Relaxed structures: Fm-3m NaCl(100) on P-3m1 Ho2O2Se(0001)

5 cells of NaCl(100) on 6 of Ho2O2Se(0001), with [011] along [11-20]; the film is strained by +0.3% and −3.5% in the plane and +0.8% along its normal. The learned potential PET-MAD placed the film on the substrate, for up to three pairs of terminations. DFT then relaxed up to 6 Å on each side of the interface, with the rest of the substrate held and the rest of the film rigid, and the same atoms of each slab alone.

The interface (35 Cl, 36 Ho, 35 Na, 36 O and 18 Se atoms), relaxed in r2SCAN+rVV10:
160
Lattice="3.7897 0 0 0 19.6917 0 0 0 51.84" pbc="T T F"
O 0 2.188 6.801
O 1.895 5.47 6.801
O 0 8.752 6.801
O 1.895 12.034 6.801
O 0 15.316 6.801
O 1.895 18.597 6.801
Ho 1.893 1.093 7.376
Ho 3.788 4.375 7.376
Ho 1.893 7.657 7.376
Ho 3.788 10.939 7.376
Ho 1.893 14.221 7.376
Ho 3.788 17.503 7.376
Se 3.789 0.002 9.376
Se 1.894 3.284 9.376
Se 3.789 6.566 9.376
Se 1.894 9.848 9.376
Se 3.789 13.13 9.376
Se 1.894 16.412 9.376
Ho 3.786 2.187 11.376
Ho 1.891 5.468 11.376
Ho 3.786 8.75 11.376
Ho 1.891 12.032 11.376
Ho 3.786 15.314 11.376
Ho 1.891 18.596 11.376
O 1.895 1.094 11.957
O 0 4.376 11.957
O 1.895 7.658 11.957
O 0 10.94 11.957
O 1.895 14.222 11.957
O 0 17.504 11.957
O 0 2.188 13.649
O 1.895 5.47 13.649
O 0 8.752 13.649
O 1.895 12.034 13.649
O 0 15.316 13.649
O 1.895 18.598 13.649
Ho 1.895 1.094 14.21
Ho 0 4.376 14.21
Ho 1.895 7.658 14.21
Ho 0 10.94 14.21
Ho 1.895 14.222 14.21
Ho 0 17.504 14.21
Se 0 0 16.175
Se 1.895 3.282 16.175
Se 0 6.564 16.175
Se 1.895 9.846 16.175
Se 0 13.128 16.175
Se 1.895 16.41 16.175
Ho 0 2.188 18.14
Ho 1.895 5.47 18.14
Ho 0 8.752 18.14
Ho 1.895 12.034 18.14
Ho 0 15.316 18.14
Ho 1.895 18.598 18.14
O 1.895 1.094 18.701
O 0 4.376 18.701
O 1.895 7.658 18.701
O 0 10.94 18.701
O 1.895 14.222 18.701
O 0 17.504 18.701
O 0 2.188 20.393
O 1.895 5.47 20.393
O 0 8.752 20.393
O 1.895 12.034 20.393
O 0 15.316 20.393
O 1.895 18.598 20.393
Ho 1.896 1.101 20.94
Ho 1.897 14.222 20.941
Ho 3.787 17.511 20.927
Ho 3.789 4.375 20.965
Ho 1.896 7.652 20.977
Ho 3.788 10.936 20.964
Se 1.884 16.405 22.837
Se 0.001 19.689 22.84
Se 1.897 3.28 22.929
Se 0.016 13.131 22.93
Se 3.788 6.561 23
Se 1.884 9.861 23.001
Ho 1.919 18.574 24.737
Ho 3.748 15.392 24.779
Ho 3.753 2.093 24.854
Ho 1.969 12.143 24.948
Ho 1.955 5.403 24.995
Ho 3.71 8.783 25.009
O 0.05 17.544 25.318
O 1.82 0.992 25.355
O 1.823 14.371 25.429
O 0.127 4.224 25.511
O 1.745 7.61 25.562
O 0.121 11.04 25.552
Cl 2.87 9.211 28.044
Na 0.867 3.471 28.081
Cl 2.701 5.408 28.058
Na 0.965 7.33 28.052
Na 0.837 11.142 28.064
Cl 2.778 13.053 28.115
Cl 2.921 1.478 28.165
Na 0.968 15.061 28.166
Cl 2.737 17.093 28.214
Na 0.891 19.118 28.216
Na 2.808 1.413 30.926
Cl 0.909 3.394 30.923
Na 2.795 5.34 30.917
Cl 0.902 7.293 30.904
Na 2.802 9.24 30.915
Cl 0.906 11.182 30.916
Na 2.795 13.146 30.921
Cl 0.894 15.115 30.946
Na 2.794 17.113 30.942
Cl 0.909 19.115 30.965
Cl 2.799 1.374 33.729
Na 0.904 3.343 33.729
Cl 2.799 5.313 33.729
Na 0.904 7.282 33.729
Cl 2.799 9.251 33.729
Na 0.904 11.22 33.729
Cl 2.799 13.189 33.729
Na 0.904 15.158 33.729
Cl 2.799 17.128 33.729
Na 0.904 19.097 33.729
Na 2.799 1.374 36.528
Cl 0.904 3.343 36.528
Na 2.799 5.313 36.528
Cl 0.904 7.282 36.528
Na 2.799 9.251 36.528
Cl 0.904 11.22 36.528
Na 2.799 13.189 36.528
Cl 0.904 15.158 36.528
Na 2.799 17.128 36.528
Cl 0.904 19.097 36.528
Cl 2.799 1.374 39.326
Na 0.904 3.343 39.326
Cl 2.799 5.313 39.326
Na 0.904 7.282 39.326
Cl 2.799 9.251 39.326
Na 0.904 11.22 39.326
Cl 2.799 13.189 39.326
Na 0.904 15.158 39.326
Cl 2.799 17.128 39.326
Na 0.904 19.097 39.326
Na 2.81 1.378 42.141
Cl 0.909 3.343 42.111
Na 2.81 5.316 42.141
Cl 0.909 7.281 42.111
Na 2.81 9.255 42.141
Cl 0.909 11.22 42.111
Na 2.81 13.193 42.141
Cl 0.909 15.158 42.111
Na 2.81 17.131 42.141
Cl 0.909 19.096 42.111
Na 0.908 3.342 44.864
Na 0.908 7.28 44.864
Na 0.908 11.218 44.864
Na 0.908 15.157 44.864
Na 0.908 19.095 44.864
Cl 2.802 1.371 44.976
Cl 2.802 5.31 44.976
Cl 2.802 9.248 44.976
Cl 2.802 13.186 44.976
Cl 2.802 17.125 44.976

The strained slab of Fm-3m NaCl(100) alone (35 Cl and 35 Na atoms), relaxed in r2SCAN+rVV10:
70
Lattice="3.7897 0 0 0 19.6917 0 0 0 30.24" pbc="T T F"
Cl 2.792 1.371 6.676
Cl 2.801 5.309 6.677
Cl 2.795 9.248 6.678
Cl 2.797 13.187 6.679
Cl 2.798 17.125 6.675
Na 0.902 3.34 6.789
Na 0.906 7.278 6.79
Na 0.897 11.218 6.79
Na 0.902 15.157 6.789
Na 0.9 19.094 6.789
Na 2.797 1.371 9.497
Cl 0.901 3.339 9.534
Na 2.796 5.309 9.5
Cl 0.9 7.279 9.535
Na 2.795 9.248 9.5
Cl 0.901 11.218 9.535
Na 2.795 13.187 9.5
Cl 0.901 15.158 9.536
Na 2.795 17.125 9.495
Cl 0.901 19.094 9.535
Cl 2.794 1.375 12.318
Na 0.899 3.344 12.318
Cl 2.794 5.314 12.318
Na 0.899 7.283 12.318
Cl 2.794 9.252 12.318
Na 0.899 11.221 12.318
Cl 2.794 13.19 12.318
Na 0.899 15.159 12.318
Cl 2.794 17.129 12.318
Na 0.899 19.098 12.318
Na 2.794 1.375 15.117
Cl 0.899 3.344 15.117
Na 2.794 5.314 15.117
Cl 0.899 7.283 15.117
Na 2.794 9.252 15.117
Cl 0.899 11.221 15.117
Na 2.794 13.19 15.117
Cl 0.899 15.159 15.117
Na 2.794 17.129 15.117
Cl 0.899 19.098 15.117
Cl 2.794 1.375 17.915
Na 0.899 3.344 17.915
Cl 2.794 5.314 17.915
Na 0.899 7.283 17.915
Cl 2.794 9.252 17.915
Na 0.899 11.221 17.915
Cl 2.794 13.19 17.915
Na 0.899 15.159 17.915
Cl 2.794 17.129 17.915
Na 0.899 19.098 17.915
Na 2.805 1.379 20.73
Cl 0.904 3.344 20.699
Na 2.805 5.317 20.73
Cl 0.904 7.282 20.699
Na 2.805 9.256 20.73
Cl 0.904 11.221 20.699
Na 2.805 13.194 20.73
Cl 0.904 15.159 20.699
Na 2.805 17.132 20.73
Cl 0.904 19.097 20.699
Na 0.903 3.343 23.453
Na 0.903 7.281 23.453
Na 0.903 11.219 23.453
Na 0.903 15.158 23.453
Na 0.903 19.096 23.453
Cl 2.797 1.372 23.565
Cl 2.797 5.311 23.565
Cl 2.797 9.249 23.565
Cl 2.797 13.187 23.565
Cl 2.797 17.126 23.565
